Relaxed structures from a DFT study of CH3CCC(CH3)O adsorbed on Al-terminated RuAl(100)

They can include metastable forms and reference structures, such as a clean host or a free molecule. Learned potentials proposed many of the starting structures, and made any amorphous part.

A slab (Al48C5H6ORu36), relaxed in rev-vdW-DF2 with the first 48 atoms held:
96
Lattice="10.7907 0 0 -4.1503 9.9606 0 0 0 27.5" pbc="T T F"
Al 0 0 6
Al 4.15 0.83 6
Al 8.3 1.66 6
Al 1.66 2.49 6
Al 5.81 3.32 6
Al -0.83 4.15 6
Al 3.32 4.98 6
Al 7.471 5.81 6
Al 0.83 6.64 6
Al 4.98 7.471 6
Al -1.66 8.3 6
Al 2.49 9.131 6
Ru 2.075 0.415 7.496
Ru 6.225 1.245 7.496
Ru -0.415 2.075 7.496
Ru 3.735 2.905 7.496
Ru 7.886 3.735 7.496
Ru 1.245 4.565 7.496
Ru 5.395 5.395 7.496
Ru -1.245 6.225 7.496
Ru 2.905 7.056 7.496
Ru 7.055 7.886 7.496
Ru 0.415 8.716 7.496
Ru 4.565 9.546 7.496
Al 0 0 8.993
Al 4.15 0.83 8.993
Al 8.3 1.66 8.993
Al 1.66 2.49 8.993
Al 5.81 3.32 8.993
Al -0.83 4.15 8.993
Al 3.32 4.98 8.993
Al 7.471 5.81 8.993
Al 0.83 6.64 8.993
Al 4.98 7.471 8.993
Al -1.66 8.3 8.993
Al 2.49 9.131 8.993
Ru 2.075 0.415 10.489
Ru 6.225 1.245 10.489
Ru -0.415 2.075 10.489
Ru 3.735 2.905 10.489
Ru 7.886 3.735 10.489
Ru 1.245 4.565 10.489
Ru 5.395 5.395 10.489
Ru -1.245 6.225 10.489
Ru 2.905 7.056 10.489
Ru 7.055 7.886 10.489
Ru 0.415 8.716 10.489
Ru 4.565 9.546 10.489
Al 4.151 0.819 11.971
Al 8.307 1.666 11.973
Al 1.655 2.495 11.973
Al 5.812 3.327 11.971
Al -0.826 4.136 11.978
Al 3.327 4.985 11.977
Al 7.46 5.812 11.989
Al 0.84 6.643 11.983
Al 4.974 7.466 11.979
Al -1.666 8.312 11.969
Al 2.488 9.125 11.973
Al 6.64 9.959 11.978
Ru 2.074 0.422 13.522
Ru 6.226 1.242 13.518
Ru 3.741 2.898 13.519
Ru 7.895 3.757 13.521
Ru 1.234 4.582 13.523
Ru 5.412 5.399 13.549
Ru -1.238 6.224 13.467
Ru 2.881 7.051 13.546
Ru 7.053 7.862 13.546
Ru 0.419 8.689 13.549
Ru 4.562 9.552 13.524
Ru -0.417 2.086 13.556
Al 4.151 0.813 14.79
Al 8.293 1.686 14.793
Al 1.662 2.516 14.788
Al 5.827 3.324 14.787
Al 3.319 4.978 14.782
Al 4.962 7.467 14.797
Al -1.662 8.278 14.769
Al 2.491 9.127 14.803
Al -4.146 9.948 14.791
Al -0.845 4.197 14.878
Al 7.495 5.786 15.002
Al 0.814 6.62 15.001
O 0.705 6.264 16.782
C 8.079 5.848 16.946
C -1.477 5.426 17.09
C -0.136 5.289 17.214
H 1.337 3.715 17.342
H 6.946 7.531 17.677
C 0.52 4.152 17.946
C 7.327 6.562 18.046
H -0.199 3.367 18.215
H 6.441 5.975 18.34
H 0.982 4.546 18.867
H 7.938 6.742 18.945

A slab (Al48C5H6ORu36), relaxed in rev-vdW-DF2 with the first 48 atoms held:
96
Lattice="10.7907 0 0 -4.1503 9.9606 0 0 0 27.5" pbc="T T F"
Al 0 0 6
Al 4.15 0.83 6
Al 8.3 1.66 6
Al 1.66 2.49 6
Al 5.81 3.32 6
Al -0.83 4.15 6
Al 3.32 4.98 6
Al 7.471 5.81 6
Al 0.83 6.64 6
Al 4.98 7.471 6
Al -1.66 8.3 6
Al 2.49 9.131 6
Ru 2.075 0.415 7.496
Ru 6.225 1.245 7.496
Ru -0.415 2.075 7.496
Ru 3.735 2.905 7.496
Ru 7.886 3.735 7.496
Ru 1.245 4.565 7.496
Ru 5.395 5.395 7.496
Ru -1.245 6.225 7.496
Ru 2.905 7.056 7.496
Ru 7.055 7.886 7.496
Ru 0.415 8.716 7.496
Ru 4.565 9.546 7.496
Al 0 0 8.993
Al 4.15 0.83 8.993
Al 8.3 1.66 8.993
Al 1.66 2.49 8.993
Al 5.81 3.32 8.993
Al -0.83 4.15 8.993
Al 3.32 4.98 8.993
Al 7.471 5.81 8.993
Al 0.83 6.64 8.993
Al 4.98 7.471 8.993
Al -1.66 8.3 8.993
Al 2.49 9.131 8.993
Ru 2.075 0.415 10.489
Ru 6.225 1.245 10.489
Ru -0.415 2.075 10.489
Ru 3.735 2.905 10.489
Ru 7.886 3.735 10.489
Ru 1.245 4.565 10.489
Ru 5.395 5.395 10.489
Ru -1.245 6.225 10.489
Ru 2.905 7.056 10.489
Ru 7.055 7.886 10.489
Ru 0.415 8.716 10.489
Ru 4.565 9.546 10.489
Al 0.001 0.001 11.979
Al 4.144 0.839 11.989
Al 8.298 1.652 11.973
Al 1.662 2.497 11.98
Al 5.804 3.316 11.971
Al -0.826 4.154 11.973
Al 3.319 4.972 11.977
Al 7.481 5.814 11.971
Al 0.831 6.63 11.983
Al 4.974 7.474 11.973
Al -1.673 8.301 11.969
Al 2.505 9.132 11.978
Ru 2.097 0.426 13.547
Ru 6.21 1.228 13.52
Ru -0.421 2.075 13.524
Ru 3.739 2.888 13.55
Ru 7.889 3.736 13.518
Ru 1.24 4.589 13.545
Ru 5.404 5.393 13.519
Ru -1.219 6.232 13.549
Ru 2.886 7.06 13.523
Ru 7.048 7.884 13.522
Ru 0.419 8.709 13.467
Ru 4.554 9.543 13.556
Al 0.014 0.001 14.791
Al 8.274 1.657 14.793
Al 1.657 2.508 14.797
Al 5.814 3.304 14.787
Al -0.826 4.151 14.802
Al 3.322 4.982 14.782
Al 7.486 5.816 14.79
Al 4.957 7.459 14.788
Al -1.64 8.31 14.769
Al 2.442 9.126 14.879
Al 4.184 0.817 15.002
Al 0.843 6.662 15
O 1.134 6.896 16.782
C 4.363 0.25 16.944
C 1.08 9.234 17.082
C 1.714 8.045 17.214
H 3.731 7.282 17.34
H 2.379 0.646 17.69
C 3.016 7.872 17.945
C 3.422 0.663 18.053
H 3.469 8.837 18.211
H 3.625 1.705 18.352
H 3.496 0.025 18.947
H 2.829 7.297 18.866

A slab (Al48C5H6ORu36), relaxed in rev-vdW-DF2 with the first 48 atoms held:
96
Lattice="10.7907 0 0 -4.1503 9.9606 0 0 0 27.5" pbc="T T F"
Al 0 0 6
Al 4.15 0.83 6
Al 8.3 1.66 6
Al 1.66 2.49 6
Al 5.81 3.32 6
Al -0.83 4.15 6
Al 3.32 4.98 6
Al 7.471 5.81 6
Al 0.83 6.64 6
Al 4.98 7.471 6
Al -1.66 8.3 6
Al 2.49 9.131 6
Ru 2.075 0.415 7.496
Ru 6.225 1.245 7.496
Ru -0.415 2.075 7.496
Ru 3.735 2.905 7.496
Ru 7.886 3.735 7.496
Ru 1.245 4.565 7.496
Ru 5.395 5.395 7.496
Ru -1.245 6.225 7.496
Ru 2.905 7.056 7.496
Ru 7.055 7.886 7.496
Ru 0.415 8.716 7.496
Ru 4.565 9.546 7.496
Al 0 0 8.993
Al 4.15 0.83 8.993
Al 8.3 1.66 8.993
Al 1.66 2.49 8.993
Al 5.81 3.32 8.993
Al -0.83 4.15 8.993
Al 3.32 4.98 8.993
Al 7.471 5.81 8.993
Al 0.83 6.64 8.993
Al 4.98 7.471 8.993
Al -1.66 8.3 8.993
Al 2.49 9.131 8.993
Ru 2.075 0.415 10.489
Ru 6.225 1.245 10.489
Ru -0.415 2.075 10.489
Ru 3.735 2.905 10.489
Ru 7.886 3.735 10.489
Ru 1.245 4.565 10.489
Ru 5.395 5.395 10.489
Ru -1.245 6.225 10.489
Ru 2.905 7.056 10.489
Ru 7.055 7.886 10.489
Ru 0.415 8.716 10.489
Ru 4.565 9.546 10.489
Al 4.981 7.461 11.949
Al -1.66 8.315 11.944
Al -0.01 0.041 11.989
Al 4.142 0.829 11.953
Al 8.309 1.682 12.003
Al 1.623 2.485 11.975
Al 5.846 3.324 11.973
Al -0.835 4.112 12.014
Al 3.323 4.979 11.954
Al 7.472 5.782 11.964
Al 0.836 6.638 11.951
Al 2.491 9.131 11.955
Ru 2.063 0.414 13.515
Ru 6.195 1.237 13.52
Ru 3.73 2.906 13.484
Ru 1.255 4.565 13.532
Ru 5.402 5.39 13.526
Ru -1.246 6.248 13.469
Ru 2.91 7.044 13.495
Ru 7.052 7.904 13.475
Ru 0.418 8.72 13.502
Ru 4.57 9.527 13.483
Ru -0.471 2.058 13.723
Ru 7.94 3.717 13.68
Al 7.471 5.891 14.746
Al 4.118 0.822 14.778
Al 1.69 2.49 14.775
Al 5.772 3.308 14.762
Al 3.33 4.983 14.781
Al 0.838 6.669 14.767
Al 4.982 7.479 14.766
Al -1.658 8.297 14.76
Al 2.504 9.105 14.769
Al 8.152 1.508 14.871
Al -0.713 4.362 14.916
Al 6.675 9.873 14.914
C 9.664 2.181 15.984
C 8.841 3.422 16.048
O -0.074 0.176 16.696
C 9.99 1.256 16.986
H 7.588 4.869 17.07
C 8.026 3.863 17.242
H 7.172 3.199 17.491
H 8.646 3.953 18.151
C 9.659 1.357 18.45
H 8.768 1.954 18.656
H 9.518 0.343 18.85
H -0.284 1.807 18.997

A slab (Al48C5H6ORu36), relaxed in rev-vdW-DF2 with the first 48 atoms held:
96
Lattice="10.7907 0 0 -4.1503 9.9606 0 0 0 27.5" pbc="T T F"
Al 0 0 6
Al 4.15 0.83 6
Al 8.3 1.66 6
Al 1.66 2.49 6
Al 5.81 3.32 6
Al -0.83 4.15 6
Al 3.32 4.98 6
Al 7.471 5.81 6
Al 0.83 6.64 6
Al 4.98 7.471 6
Al -1.66 8.3 6
Al 2.49 9.131 6
Ru 2.075 0.415 7.496
Ru 6.225 1.245 7.496
Ru -0.415 2.075 7.496
Ru 3.735 2.905 7.496
Ru 7.886 3.735 7.496
Ru 1.245 4.565 7.496
Ru 5.395 5.395 7.496
Ru -1.245 6.225 7.496
Ru 2.905 7.056 7.496
Ru 7.055 7.886 7.496
Ru 0.415 8.716 7.496
Ru 4.565 9.546 7.496
Al 0 0 8.993
Al 4.15 0.83 8.993
Al 8.3 1.66 8.993
Al 1.66 2.49 8.993
Al 5.81 3.32 8.993
Al -0.83 4.15 8.993
Al 3.32 4.98 8.993
Al 7.471 5.81 8.993
Al 0.83 6.64 8.993
Al 4.98 7.471 8.993
Al -1.66 8.3 8.993
Al 2.49 9.131 8.993
Ru 2.075 0.415 10.489
Ru 6.225 1.245 10.489
Ru -0.415 2.075 10.489
Ru 3.735 2.905 10.489
Ru 7.886 3.735 10.489
Ru 1.245 4.565 10.489
Ru 5.395 5.395 10.489
Ru -1.245 6.225 10.489
Ru 2.905 7.056 10.489
Ru 7.055 7.886 10.489
Ru 0.415 8.716 10.489
Ru 4.565 9.546 10.489
Al 4.981 7.461 11.949
Al -1.66 8.315 11.944
Al -0.01 0.041 11.989
Al 4.142 0.829 11.953
Al 8.309 1.682 12.003
Al 1.623 2.485 11.975
Al 5.846 3.324 11.973
Al -0.835 4.112 12.014
Al 3.323 4.979 11.954
Al 7.472 5.781 11.964
Al 0.836 6.638 11.951
Al 2.491 9.131 11.955
Ru 2.064 0.414 13.515
Ru 6.195 1.237 13.52
Ru 3.73 2.906 13.484
Ru 1.255 4.565 13.533
Ru 5.402 5.39 13.526
Ru -1.246 6.248 13.469
Ru 2.91 7.044 13.495
Ru 7.052 7.904 13.475
Ru 0.418 8.72 13.502
Ru 4.569 9.527 13.483
Ru -0.47 2.058 13.724
Ru 7.94 3.717 13.678
Al 7.471 5.89 14.746
Al 4.118 0.822 14.779
Al 1.69 2.49 14.776
Al 5.772 3.308 14.762
Al 3.33 4.982 14.781
Al 0.838 6.669 14.767
Al 4.982 7.479 14.766
Al -1.658 8.297 14.76
Al 2.504 9.106 14.769
Al 8.152 1.509 14.871
Al -0.714 4.361 14.915
Al 6.675 9.872 14.913
C 9.664 2.18 15.988
C 8.844 3.421 16.051
O 10.711 0.17 16.694
C 9.982 1.247 16.987
H 7.587 4.869 17.069
C 8.033 3.868 17.246
H 7.186 3.2 17.508
H 8.659 3.971 18.149
C 9.634 1.326 18.447
H 8.801 1.998 18.665
H 9.389 0.315 18.805
H -0.277 1.665 19.022

A slab (Al48C5H6ORu36), relaxed in rev-vdW-DF2 with the first 48 atoms held:
96
Lattice="10.7907 0 0 -4.1503 9.9606 0 0 0 27.5" pbc="T T F"
Al 0 0 6
Al 4.15 0.83 6
Al 8.3 1.66 6
Al 1.66 2.49 6
Al 5.81 3.32 6
Al -0.83 4.15 6
Al 3.32 4.98 6
Al 7.471 5.81 6
Al 0.83 6.64 6
Al 4.98 7.471 6
Al -1.66 8.3 6
Al 2.49 9.131 6
Ru 2.075 0.415 7.496
Ru 6.225 1.245 7.496
Ru -0.415 2.075 7.496
Ru 3.735 2.905 7.496
Ru 7.886 3.735 7.496
Ru 1.245 4.565 7.496
Ru 5.395 5.395 7.496
Ru -1.245 6.225 7.496
Ru 2.905 7.056 7.496
Ru 7.055 7.886 7.496
Ru 0.415 8.716 7.496
Ru 4.565 9.546 7.496
Al 0 0 8.993
Al 4.15 0.83 8.993
Al 8.3 1.66 8.993
Al 1.66 2.49 8.993
Al 5.81 3.32 8.993
Al -0.83 4.15 8.993
Al 3.32 4.98 8.993
Al 7.471 5.81 8.993
Al 0.83 6.64 8.993
Al 4.98 7.471 8.993
Al -1.66 8.3 8.993
Al 2.49 9.131 8.993
Ru 2.075 0.415 10.489
Ru 6.225 1.245 10.489
Ru -0.415 2.075 10.489
Ru 3.735 2.905 10.489
Ru 7.886 3.735 10.489
Ru 1.245 4.565 10.489
Ru 5.395 5.395 10.489
Ru -1.245 6.225 10.489
Ru 2.905 7.056 10.489
Ru 7.055 7.886 10.489
Ru 0.415 8.716 10.489
Ru 4.565 9.546 10.489
Al -0.838 4.142 11.95
Al 4.156 0.833 11.964
Al 8.293 1.669 11.965
Al 1.661 2.484 11.955
Al 5.807 3.335 11.995
Al 3.357 4.987 11.992
Al 7.434 5.809 12.003
Al 0.839 6.649 11.951
Al 4.986 7.442 11.983
Al -1.665 8.303 11.958
Al 2.49 9.133 11.965
Al 6.641 9.953 11.962
Ru 2.07 0.411 13.504
Ru -0.416 2.069 13.522
Ru 3.732 2.907 13.503
Ru 7.876 3.753 13.515
Ru 1.247 4.563 13.469
Ru -1.234 6.225 13.479
Ru 2.904 7.048 13.526
Ru 7.052 7.873 13.545
Ru 0.417 8.725 13.515
Ru 4.566 9.552 13.498
Ru 6.231 1.242 13.551
Ru 5.389 5.36 13.73
Al -0.798 4.161 14.742
Al 4.13 0.847 14.785
Al 8.308 1.669 14.774
Al 1.668 2.496 14.763
Al 0.819 6.633 14.76
Al 4.967 7.518 14.791
Al -1.648 8.302 14.773
Al 2.495 9.109 14.785
Al -4.147 9.953 14.783
Al 5.801 3.234 14.878
Al 3.199 4.963 14.891
Al 7.615 5.878 14.917
C 5.651 4.852 16.176
C 7.058 4.88 16.472
O 3.339 4.913 16.706
C 4.586 4.819 17.105
H 8.818 4.239 17.534
C 7.728 4.322 17.691
H 7.354 3.328 17.994
C 4.759 4.824 18.602
H 7.587 4.996 18.556
H 5.189 5.784 18.934
H 5.428 4.029 18.95
H 3.776 4.703 19.072
